Relaxed crystal structures

Ba2ScPt7As3 (I-4m2), relaxed in r2SCAN:
{"group": "I-4m2", "cell": {"a": 4.265, "c": 28.361}, "sites": [["Ba", "4e", 0, 0, 0.1636], ["Sc", "2a", 0, 0, 0], ["Pt", "2b", 0, 0, 0.5], ["Pt", "4e", 0, 0, 0.2955], ["Pt", "4f", 0, 0.5, 0.0647], ["Pt", "4f", 0, 0.5, 0.5658], ["As", "2c", 0, 0.5, 0.25], ["As", "4e", 0, 0, 0.3857]]}

BaPt3Si (P4mm), relaxed in r2SCAN:
{"group": "P4mm", "cell": {"a": 4.25, "c": 5.462}, "sites": [["Ba", "1a", 0, 0, 0], ["Pt", "1b", 0.5, 0.5, 0.1309], ["Pt", "2c", 0.5, 0, 0.493], ["Si", "1b", 0.5, 0.5, 0.7005]]}

Ba8Pt5 (R-3m), relaxed in r2SCAN:
{"group": "R-3m", "cell": {"a": 9.115, "c": 22.176}, "sites": [["Ba", "6c", 0, 0, 0.2409], ["Ba", "18h", 0.5045, 0.4955, 0.2452], ["Pt", "3a", 0, 0, 0], ["Pt", "3b", 0, 0, 0.5], ["Pt", "9d", 0.5, 0, 0.5]]}
